Relaxed structures: C2/m As2Te3(100) on Fm-3m CaF2(111)

2 cells of As2Te3(100) on 6 of CaF2(111), with [010] along [10-1]; the film is strained by −0.5% and −4.6% in the plane and +2.1% along its normal. The learned potential PET-MAD placed the film on the substrate, for up to three pairs of terminations. DFT then relaxed up to 6 Å on each side of the interface, with the rest of the substrate held and the rest of the film rigid, and the same atoms of each slab alone.

The strained slab of C2/m As2Te3(100) alone (32 As and 48 Te atoms), relaxed in r2SCAN+rVV10:
80
Lattice="3.8374 0 0 0 19.9395 0 0 0 43.2" pbc="T T F"
Te 1.872 2.371 7.142
Te 1.873 12.341 7.141
As 3.79 3.821 8.321
As 3.792 13.791 8.319
Te 3.793 9.046 8.603
Te 3.792 19.015 8.604
As 1.873 0.807 9.699
As 1.874 10.777 9.698
Te 1.875 6.04 10.075
Te 1.875 16.008 10.072
Te 3.792 2.712 10.705
Te 3.793 12.682 10.704
As 3.793 7.918 11.087
As 3.793 17.885 11.086
Te 1.874 9.659 12.181
Te 1.874 19.626 12.18
As 1.878 4.888 12.438
As 1.878 14.858 12.437
Te 3.797 6.349 13.639
Te 3.797 16.319 13.639
Te 3.794 2.073 14.632
Te 3.794 12.042 14.632
As 1.876 3.475 15.885
As 1.876 13.445 15.885
Te 1.875 8.637 16.072
Te 1.875 18.607 16.072
As 3.797 0.382 17.168
As 3.797 10.352 17.168
Te 3.791 5.558 17.49
Te 3.791 15.528 17.49
Te 1.877 2.263 18.238
Te 1.877 12.232 18.238
As 1.875 7.445 18.552
As 1.875 17.415 18.552
Te 3.795 9.161 19.648
Te 3.795 19.13 19.648
As 3.797 4.354 19.841
As 3.797 14.324 19.841
Te 1.878 5.76 21.095
Te 1.878 15.73 21.095
Te 1.876 1.484 22.089
Te 1.876 11.453 22.089
As 3.795 2.887 23.342
As 3.795 12.856 23.342
Te 3.794 8.049 23.529
Te 3.794 18.018 23.529
As 1.878 9.763 24.624
As 1.878 19.733 24.624
Te 1.873 4.969 24.947
Te 1.873 14.939 24.947
Te 3.796 1.674 25.695
Te 3.796 11.644 25.695
As 3.794 6.856 26.009
As 3.794 16.826 26.009
Te 1.876 8.572 27.105
Te 1.876 18.541 27.105
As 1.879 3.766 27.297
As 1.879 13.735 27.297
Te 3.797 5.172 28.552
Te 3.797 15.141 28.552
Te 3.794 0.895 29.546
Te 3.794 10.865 29.546
As 1.876 2.298 30.799
As 1.876 12.268 30.799
Te 1.866 7.474 31.008
Te 1.866 17.444 31.008
As 3.789 9.215 32.113
As 3.789 19.185 32.113
Te 3.789 4.454 32.526
Te 3.789 14.424 32.526
Te 1.873 1.116 33.147
Te 1.873 11.086 33.147
As 1.866 6.374 33.514
As 1.866 16.344 33.514
Te 3.786 8.122 34.613
Te 3.786 18.092 34.613
As 3.797 3.347 34.912
As 3.797 13.317 34.912
Te 1.874 4.796 36.112
Te 1.874 14.766 36.112
